Relaxed structures: amorphous Ge50In20Te30

A learned potential made each cell by melting and quenching, and DFT then relaxed it at 0 K.

A cell of the glass, with its volume free (Ge50In20Te30), relaxed in r2SCAN+rVV10:
100
Lattice="14.1311 0 0 0 14.1311 0 0 0 14.1311" pbc="T T T"
Ge 0.13 7.736 0.181
Ge 11.694 11.647 0.482
In 6.648 7.994 0.599
Te 4.624 10.076 0.61
Te 5.483 3.26 0.739
Ge 13.268 1.129 0.817
Ge 10.86 1.422 0.783
Te 7.651 13.396 0.778
Te 2.384 6.414 0.859
Ge 3.374 1.426 1.118
Ge 9.086 8.957 1.169
Ge 10.524 6.962 1.256
Te 8.645 5.162 1.364
In 0.461 4.438 1.493
Ge 10.216 13.324 1.532
Ge 12.917 10.786 2.434
Ge 13.682 8.499 2.458
In 0.999 12.294 2.544
In 9.52 2.749 2.612
Ge 4.327 5.141 2.95
Te 2.089 2.812 3.146
Te 4.527 14.027 3.062
In 7.144 1.25 3.186
Ge 11.832 7.111 3.31
Te 5.83 7.383 3.31
In 0.04 0.758 3.359
Te 12.575 4.597 3.42
Ge 9.158 9.732 3.552
Te 3.089 10.652 3.731
Ge 6.947 10.937 3.804
Ge 10.388 13.302 4.037
Ge 1.36 8.682 4.156
Ge 11.224 11.003 4.161
In 8.112 5.728 4.385
Ge 7.967 13.159 4.447
Te 5.928 3.651 4.731
Te 2.308 6.286 4.788
Ge 9.937 7.677 4.786
Ge 11.847 1.063 4.86
Ge 10.108 2.896 5.263
In 3.791 1.488 5.447
In 13.6 6.621 5.999
Ge 0.456 9.804 6.203
Te 1.363 13.937 6.171
In 5.183 7.003 6.3
Te 6.555 9.877 6.311
Ge 2.329 11.478 6.29
Ge 12.143 10.338 6.354
Ge 11.381 4.825 6.47
Ge 8.001 13.623 6.791
Ge 8.589 1.867 6.981
Ge 10.577 8.523 7.033
Te 13.77 3.635 7.131
In 12.533 0.577 7.434
Te 7.79 6.086 7.546
Te 5.447 13.786 7.549
In 6.615 3.553 7.712
Ge 4.51 11.022 7.937
Ge 11.713 12.196 7.885
In 1.879 5.82 8.006
Ge 8.64 9.79 8.028
Te 3.636 3.249 8.162
Ge 9.265 12.17 8.292
Ge 1.171 8.963 8.392
Ge 11.333 6.62 8.512
Te 3.698 8.232 8.742
In 2.593 0.185 8.971
Te 10.324 2.163 8.972
Te 1.337 11.515 9.528
Ge 13.617 7.578 9.558
In 12.933 4.045 9.877
Ge 12.825 11.538 9.947
Te 14.027 1.151 9.969
Ge 7.702 8.906 10.201
In 6.35 0.191 10.359
Ge 8.679 12.941 10.563
Te 6.808 3.168 10.68
Te 9.653 7.069 10.727
Ge 4.15 3.219 10.88
Te 1.002 5.844 10.925
Te 4.76 11.464 10.892
Ge 13.103 9.409 11.122
Ge 10.277 0.565 11.19
Ge 12.524 13.598 11.301
Te 3.826 0.715 11.687
Ge 8.623 10.761 11.677
Te 5.641 7.01 12.134
In 3.648 9.127 12.11
Ge 11.312 8.362 12.331
In 11.639 4.125 12.411
Ge 0.956 9.447 12.642
Ge 9.718 2.274 12.938
In 3.89 4.917 12.995
Ge 7.197 1.597 13.182
In 6.553 11.3 13.161
Te 0.165 2.885 13.266
Ge 10.166 10.158 13.466
Ge 12.169 6.479 13.624
Te 1.445 11.957 13.644
Ge 13.26 13.207 13.574

A cell of the glass, with its volume free (Ge50In20Te30), relaxed in r2SCAN+rVV10:
100
Lattice="14.1059 0 0 0 14.1059 0 0 0 14.1059" pbc="T T T"
Ge 1.543 4.984 0.218
Ge 2.246 7.443 0.301
Ge 5.808 11.627 0.331
Ge 8.319 8.646 0.368
Te 3.071 11.724 0.712
Te 8.583 6.084 1.032
Ge 4.616 7.594 1.097
Ge 6.623 2.634 1.372
Te 11.771 0.265 1.543
In 11.561 7.283 1.728
Te 3.232 0.706 1.751
In 13.14 4.6 1.821
In 5.675 5.186 1.835
In 12.722 11.73 1.899
Te 0.509 7.811 2.297
Ge 7.275 12.029 2.397
Te 9.005 2.731 2.531
Ge 8.532 9.828 2.566
In 9.204 13.885 2.628
Te 2.784 4.508 2.682
In 0.479 1.928 2.877
Ge 5.369 1.37 3.035
Te 11.057 10.009 3.327
Te 4.786 8.889 3.403
In 2.624 10.93 3.771
Te 0.358 12.907 3.806
Ge 6.121 13.447 4.135
Ge 7.666 8.117 4.221
In 1.557 6.315 4.648
Te 9.975 6.511 4.611
Te 12.029 3.298 4.699
Te 6.099 5.152 4.91
In 4.233 2.955 4.983
Te 0.731 9.294 5.314
Ge 4.265 12.409 5.287
Ge 1.943 1.622 5.39
In 8.826 3.68 5.425
Ge 7.33 1.028 5.641
Te 9.657 13.736 5.581
In 3.993 7.137 5.878
Ge 13.753 4.861 6.009
Ge 7.691 9.878 6.018
In 13.256 12.854 6.495
In 11.029 7.963 6.823
Ge 11.931 10.495 6.82
Ge 5.577 10.946 6.755
Ge 9.575 11.343 6.776
Ge 3.017 13.95 6.768
In 12.129 1.338 6.941
Te 0.701 2.849 7.393
Ge 1.834 10.111 7.545
Ge 4.149 9.22 7.74
Ge 12.506 6.014 7.826
Ge 9.988 2.792 7.889
Ge 1.372 12.508 7.923
Ge 6.696 0.54 7.987
Te 8.266 8.143 8.05
Te 4.494 3.489 8.339
Ge 6.532 12.302 8.534
Ge 4.376 0.92 8.562
In 7.483 4.925 8.655
Te 2.478 6.297 8.892
Ge 8.811 11.76 9.118
Ge 11.275 4.42 9.232
Ge 8.436 1.553 9.415
Ge 0.021 6.947 9.415
Ge 0.402 9.338 9.439
Te 12.145 10.482 9.53
Ge 4.295 9.855 10.18
In 2.342 3.703 10.276
Ge 8.373 9.642 10.292
Ge 1.622 12.597 10.386
Ge 0.389 1.768 10.534
Te 9.991 6.315 10.51
Ge 5.29 12.139 10.603
Ge 9.008 13.594 10.717
Ge 3.664 13.976 10.757
Te 11.677 0.074 10.896
Ge 12.798 3.593 11.022
Te 6.183 6.319 11.146
Ge 2.038 10.196 11.085
Ge 6.19 8.904 11.395
Te 7.121 2.749 11.475
In 3.292 7.048 11.65
Te 13.918 5.876 11.808
Ge 13.819 12.863 11.984
Ge 9.664 9.352 12.498
Ge 6.929 12.883 12.454
In 8.818 4.861 12.567
Te 3.716 4.072 12.924
Te 12.196 8.838 12.962
In 3.273 1.206 13.059
Te 0.379 1.064 13.223
In 10.278 0.916 13.309
Te 11.383 3.559 13.286
Te 9.267 11.768 13.417
Ge 1.777 9.766 13.506
Ge 7.538 1.045 13.573
Ge 13.65 10.922 13.685
Ge 5.999 9.202 13.863

A cell of the glass, with its volume free (Ge50In20Te30), relaxed in r2SCAN+rVV10:
100
Lattice="14.1377 0 0 0 14.1377 0 0 0 14.1377" pbc="T T T"
Te 13.184 3.129 0.014
Ge 2.462 0.561 0.13
Te 9.81 5.589 0.185
Ge 4.84 0.308 0.576
Ge 3.46 11.107 0.563
Te 0.681 6.571 0.655
Ge 5.71 12.166 0.839
Ge 1.486 12.619 0.849
In 1.772 2.984 0.874
Ge 9.685 1.855 1.037
In 4.785 7.579 1.034
In 14.118 9.235 1.494
Te 7.283 8.693 1.575
Ge 6.295 3.734 1.693
Te 11.199 8.657 1.901
Ge 8.969 13.808 1.864
Ge 8.738 3.956 1.981
Ge 11.873 2.361 2.135
Ge 11.135 12.769 2.246
Ge 5.599 1.541 2.544
Te 3.051 9.337 2.471
Te 4.705 5.434 2.927
Ge 0.644 13.016 3.139
Ge 12.674 0.226 3.269
Ge 10.796 4.387 3.381
In 1.619 6.121 3.512
Te 5.787 12.053 3.506
Ge 7.334 0.13 3.6
Te 1.336 3.219 3.737
In 7.669 6.365 3.696
Ge 11.123 10.699 3.685
Ge 11.424 6.866 3.922
In 8.344 10.639 3.886
Te 14.047 10.689 4.141
In 3.773 1.693 4.434
Ge 13.671 7.306 4.886
Te 2.256 13.492 5.124
In 2.981 10.405 5.302
In 6.462 4.104 5.649
Te 9.644 7.842 5.651
Te 5.43 7.978 5.736
Te 11.666 14.066 5.676
Te 9.981 3.557 5.772
Ge 2.963 6.976 5.802
In 7.649 14.072 6.249
In 10.961 10.483 6.625
Te 8.145 11.283 6.785
In 12.531 2.418 6.866
Te 5.184 1.297 7.024
Te 3.627 4.628 7.045
Te 13.501 5.753 7.067
Ge 13.391 8.455 7.19
In 13.443 11.987 7.185
In 1.073 3.261 7.504
Ge 10.315 5.747 7.475
Ge 1.775 8.562 7.462
Te 4.793 11.53 7.621
Te 7.689 5.316 8.22
Ge 5.285 8.979 8.259
Te 0.926 0.381 8.375
In 1.933 11.229 8.397
Te 9.326 0.626 8.513
Ge 3.362 7.646 9.227
In 7.493 7.995 9.353
In 6.845 2.358 9.533
Ge 4.517 5.41 9.54
Te 10.123 9.045 9.553
In 11.753 2.156 9.715
Ge 5.465 12.92 9.916
Ge 8.019 13.086 10.134
Te 12.158 12.337 10.212
Te 0.674 3.888 10.414
Te 11.159 4.999 10.538
Ge 4.29 1.375 10.631
Ge 0.32 1.219 10.828
Te 0.086 8.611 10.784
Ge 3.256 3.691 10.926
Ge 9.753 11.334 10.91
Ge 2.182 12.157 10.922
Ge 6.863 4.677 11.373
Ge 2.683 8.313 11.519
Te 5.916 10.792 11.569
Ge 0.005 11.151 11.577
Ge 2.392 0.363 11.822
Te 6.554 7.29 11.972
Ge 9.233 4.175 12.12
In 11.511 7.718 12.133
Ge 7.858 0.258 12.289
Ge 3.404 10.533 12.303
In 12.279 0.65 12.544
Ge 5.695 1.409 12.717
Ge 9.766 1.785 12.676
Ge 3.396 4.325 13.304
Ge 5.805 3.765 13.439
Ge 2.987 6.753 13.438
Ge 9.822 10.919 13.378
Ge 8.789 8.179 13.494
Ge 13.791 11.299 13.991
Ge 11.676 12.52 14.02
Ge 8.062 12.609 14.029

A cell of the glass, with its volume free (Ge50In20Te30), relaxed in r2SCAN+rVV10:
100
Lattice="14.1467 0 0 0 14.1467 0 0 0 14.1467" pbc="T T T"
Ge 6.495 0.831 0.048
Ge 12.47 1.267 0.181
Te 3.469 9.693 0.192
Te 0.385 6.693 0.369
Ge 8.604 2.025 0.523
Te 11.317 4.997 0.487
In 6.155 10.705 0.585
In 3.031 13.279 1.443
Ge 5.824 13.277 1.725
In 9.359 9.154 1.804
Ge 9.628 11.822 1.804
Ge 13.295 10.737 2.047
Ge 11.782 0.86 2.506
Te 0.619 3.201 2.538
In 3.102 1.659 2.713
In 4.981 3.891 2.671
Ge 11.778 12.566 2.723
Ge 9.348 1.307 2.758
Ge 0.463 7.589 2.891
In 2.579 9.235 2.944
Ge 8.007 13.317 2.927
Te 7.685 5.01 2.991
Te 1.254 11.961 3.201
Te 6.58 9.652 3.464
Te 4.036 6.358 3.719
Ge 12.782 8.949 3.829
Te 11.71 4.435 4.111
In 1.247 5.492 4.205
Ge 10.363 8.394 4.18
Ge 13.008 2.051 4.35
Ge 8.71 3.079 4.467
Ge 7.789 11.65 4.719
Te 6.384 1.425 4.849
In 6.723 7.016 5.048
Ge 11.689 12.204 5.166
In 3.81 9.988 5.357
Ge 9.883 10.556 5.433
Te 2.419 0.756 5.705
Ge 9.284 6.885 5.914
Te 10.634 0.384 6.068
Ge 10.084 4.531 6.172
In 2.048 12.014 6.235
Ge 13.374 9.153 6.277
In 0.686 4.361 6.595
Te 1.62 8.119 6.689
Ge 13.549 11.57 6.715
Te 6.152 12.323 6.728
In 4.664 2.368 6.921
Ge 0.489 1.787 7.244
Te 5.26 8.35 7.218
In 7.908 0.65 7.411
Te 3.358 4.721 7.742
Te 7.384 3.588 7.814
Ge 9.438 10.257 7.806
Ge 12.549 0.562 7.886
Ge 9.922 7.918 8.074
Ge 6.98 10.186 8.058
Ge 12.396 7.806 8.155
Ge 13.373 5.535 8.394
Ge 11.155 4.419 8.472
Ge 12.929 12.517 8.916
Te 2.984 11.561 9.201
Te 4.664 0.768 9.334
Ge 11.472 2.16 9.348
In 1.703 9.062 9.393
Ge 1.499 1.423 9.557
In 10.541 11.785 9.698
Ge 2.44 3.682 10.082
Te 8.303 13.707 10.137
Ge 8.859 7.263 10.198
Ge 6.863 4.095 10.301
Te 6.321 6.618 10.263
Te 13.206 9.1 10.369
In 0.882 13.096 10.485
Ge 10.282 5.344 10.592
Te 6.215 10.2 10.568
Ge 0.347 5.161 10.667
Ge 4.764 2.934 10.789
Te 2.816 6.918 10.83
Te 13.455 2.5 10.999
Ge 9.811 1.529 11.056
Ge 8.835 3.703 11.68
Ge 8.469 9.234 11.703
In 4.563 12.793 11.696
In 12.323 6.278 12.148
Ge 10.282 10.804 12.174
Ge 7.085 12.81 13.03
Ge 2.046 13.275 13.048
Ge 4.731 2.278 13.123
Ge 10.29 0.769 13.335
Te 2.166 1.835 13.324
Te 13.451 13.049 13.476
Te 11.339 8.86 13.645
In 0.107 9.802 13.571
In 3.128 6.905 13.68
Ge 9.52 12.605 13.662
Te 5.213 4.815 13.977
Te 7.43 8.229 13.955
Ge 13.68 3.531 14.1
Ge 8.59 4.453 14.078

A cell of the glass, with its volume free (Ge50In20Te30), relaxed in r2SCAN+rVV10:
100
Lattice="14.1193 0 0 0 14.1193 0 0 0 14.1193" pbc="T T T"
Ge 11.373 5.372 0.028
Te 12.433 7.968 0.229
Ge 10.82 1.72 0.339
Te 4.007 4.515 0.64
Ge 2.34 8.825 0.608
Ge 10.624 13.43 0.674
Ge 5.307 11.006 1.62
Ge 7.764 10.993 1.575
Te 1.919 1.184 1.715
Ge 7.657 3.032 1.727
In 1.233 12.475 1.73
Te 4.683 8.482 1.799
Ge 6.784 0.689 1.871
In 0.513 7.687 2.171
Ge 8.682 13.223 2.196
In 13.871 3.179 2.287
Te 12.444 12.398 2.331
Ge 10.007 2.775 2.4
In 8.551 6.723 2.444
In 11.379 9.628 2.41
Te 11.108 5.191 2.757
Ge 8.822 9.319 2.977
Te 1.564 5.275 3.233
In 3.892 3.126 3.429
Te 6.639 4.816 3.366
Ge 4.87 0.504 3.474
Ge 4.888 12.096 3.817
Te 13.014 8.376 4.369
Te 2.314 11.519 4.363
Ge 9.355 13.628 4.562
Ge 10.151 1.859 4.668
In 12.777 2.259 4.797
Ge 8.681 10.206 5.232
Ge 13.081 11.329 5.159
In 2.611 8.298 5.401
Te 5.91 7.687 5.545
In 8.238 3.534 5.676
Ge 6.353 11.294 5.716
Te 5.922 1.479 5.801
Ge 10.553 11.795 5.764
Ge 2.297 14.033 5.757
Ge 1.473 5.464 5.995
Te 2.332 2.849 6.067
Te 12.917 4.855 6.149
Ge 7.388 13.497 6.071
Te 13.71 14.008 6.227
Ge 8.051 8.52 6.869
Te 9.505 6.351 7.016
In 6.264 5.153 7.307
Te 13.971 10.122 7.42
Ge 5.114 10.714 7.914
Te 2.935 12.29 7.954
Ge 8.985 2.365 8.127
Ge 3.642 8.698 8.103
Ge 9.779 12.143 8.127
In 12.341 7.683 8.195
Ge 8.298 14.077 8.23
In 4.289 2.773 8.273
In 13.284 3.807 8.713
Ge 8.385 10.172 8.799
In 13.384 12.43 8.899
Te 11.409 1.51 9.035
Te 1.378 6.019 9.172
Te 5.573 7.299 9.455
Te 7.5 3.582 9.916
Te 1.253 2.511 10.016
In 8.627 6.422 10.024
Ge 6.44 11.213 9.977
Ge 4.69 0.853 10.147
In 3.981 5.007 10.111
Ge 6.797 13.664 10.093
Te 10.43 9.183 10.205
Ge 11.163 11.778 10.158
Ge 0.664 0.013 10.337
Ge 2.95 13.297 10.461
Te 11.58 5.269 10.552
In 2.701 9.267 10.566
Te 13.88 8.887 10.934
Ge 11.138 2.754 11.312
In 0.169 6.014 11.834
Ge 3.111 11.461 12.087
Ge 7.933 0.046 12.219
Ge 6.128 10.121 12.222
Ge 4.653 1.878 12.423
In 9.969 12.477 12.417
Ge 5.425 4.289 12.514
Ge 9.118 2.189 12.607
Te 2.803 7.205 12.666
In 5.824 7.331 12.695
Te 13.772 13.83 12.735
Ge 12.797 2.154 13.037
Ge 13.06 10.474 12.962
Te 8.656 10.083 13.341
Ge 7.657 3.907 13.542
Ge 5.085 11.962 13.463
Ge 2.477 2.641 13.605
Te 8.77 6.336 13.63
Ge 5.952 0.177 13.695
Ge 0.234 3.92 13.727
Ge 1.371 10.915 13.725

A cell of the glass, with its volume free (Ge50In20Te30), relaxed in r2SCAN+rVV10:
100
Lattice="14.1076 0 0 0 14.1076 0 0 0 14.1076" pbc="T T T"
In 13.737 1.136 0.003
Ge 7.979 2.923 0.295
Ge 3.918 2.921 0.413
Te 5.897 8.373 0.357
Te 10.475 10.303 0.512
In 3.087 8.562 0.568
Ge 5.938 4.271 0.841
Ge 10.023 4.305 1.017
Te 11.098 0.924 1.078
Ge 3.503 0.57 1.158
Ge 2 4.189 1.21
Ge 12.563 4.655 1.31
Ge 13.492 6.986 1.291
Te 6.765 11.777 1.29
Ge 12.783 11.144 1.517
Ge 1.81 6.581 1.765
Te 2.881 11.113 1.801
Ge 1.252 0.749 2.098
Te 7.768 1.388 2.471
In 9.497 12.376 2.507
Ge 12.781 8.907 2.639
In 5.333 13.714 2.875
Ge 1.256 2.932 3.18
Te 5.609 5.155 3.266
In 6.38 9.499 3.405
Ge 12.248 12.571 3.538
Ge 13.045 3.652 3.554
Te 9.676 4.602 3.692
In 11.859 1.277 3.777
In 8.044 7.125 3.815
Ge 10.638 8.214 3.794
Ge 0.524 13.26 3.821
Ge 1.722 11.087 4.119
Ge 1.986 7.161 4.183
Ge 7.345 3.347 4.294
Ge 0.432 9.039 4.318
Te 4.782 1.611 5.117
Te 4.219 8.133 5.099
Te 9.608 10.342 5.109
Te 5.71 11.835 5.266
In 2.451 3.235 5.536
Ge 12.08 11.174 5.623
Ge 13.032 5.013 5.676
Ge 11.699 7.175 5.851
Ge 1.329 5.611 5.988
Ge 3.288 11.137 6.002
Te 8.685 0.373 6.108
Te 0.577 0.531 6.105
Ge 13.232 9.073 6.343
Ge 11.233 1 6.39
In 7.332 7.127 6.62
Ge 2.757 13.43 6.936
In 7.699 2.928 7.079
Te 5.643 4.906 7.228
Ge 12.187 3.2 7.351
Ge 12.104 12.941 7.431
Ge 9.894 6.972 7.543
Ge 4.554 0.827 7.737
Ge 1.698 6.808 8.137
In 6.731 12.887 8.1
Te 9.952 4.39 8.208
Ge 0.716 9.122 8.191
Ge 3.008 10.217 8.372
Te 2.879 2.795 8.452
Te 9.837 11.895 8.615
Te 6.066 8.587 8.776
In 4.137 6.377 9.187
Te 2.08 12.651 9.422
Ge 13.578 12.39 9.517
Te 0.095 5.338 9.696
In 10.037 0.445 9.84
Te 7.356 1.666 9.757
Ge 10.105 7.867 9.842
In 12.451 2.032 9.888
Ge 13.44 9.985 10.043
Ge 10.972 10.131 10.317
In 4.487 0.492 10.712
Ge 7.801 8.076 10.718
In 1.061 2.492 10.805
Te 5.964 11.671 10.808
In 8.371 3.47 11.644
Ge 3.397 6.206 11.812
In 11.276 6.548 11.824
Te 2.885 9.049 11.824
Te 3.803 3.171 11.907
Ge 7.442 5.961 11.934
Te 11.18 3.648 11.998
Te 12.888 13.369 11.979
Ge 0.922 5.73 12.232
Ge 0.311 9.61 12.268
Ge 7.328 10.026 12.326
Ge 9.6 11.085 12.26
Te 9.321 13.706 12.517
Ge 13.482 7.454 13.007
In 6.373 13.724 13.03
Te 3.071 13.286 13.078
Ge 5.414 6.089 13.341
Ge 0.151 3.782 13.715
In 0.598 11.805 13.808
Te 9.169 6.69 13.896
